Relaxed point defects in ScCo3B2 (P6/mmm)

Each is one defect in a periodic cell, named by the atoms that it adds and removes. Nearby atoms may have rearranged, and its site needn't be the most stable one. Unless it was free, the lattice is the bulk crystal's, which may come from another functional.

One interstitial C atom (B8CCo12Sc4, net moment 0.7 μB), relaxed in r2SCAN with the lattice free:
25
Lattice="-4.9027 0.0074 -3.0227 0 0.0001 -6.0455 0.0133 -8.3051 15.1135" pbc="T T T"
B -4.881 -2.837 -3.061
B -2.407 -1.05 -3.061
Sc -4.807 -0.152 -3.061
Sc -0.015 -0.152 -3.061
Co -3.618 -2.096 -1.611
Co -1.184 -2.097 -1.612
Sc -2.386 -4.08 -0.039
B -4.824 -2.815 -0.039
B -2.402 -1.505 -0.039
Co -4.861 -4.199 1.451
Co -3.618 -2.096 1.534
Co -1.184 -2.097 1.535
B -4.569 -5.729 2.984
Sc -2.417 -4.216 2.984
Co -4.861 -4.199 4.517
Co -1.18 -6.255 4.764
Co -3.656 -6.242 4.775
B -2.417 -7.341 6.007
Co -3.656 -6.242 7.238
Co -1.18 -6.255 7.25
Co -2.389 -8.286 7.763
B -3.108 -6.758 9.03
C -1.559 -6.796 9.03
B -0.257 -5.77 9.03
Co -2.389 -8.286 10.296
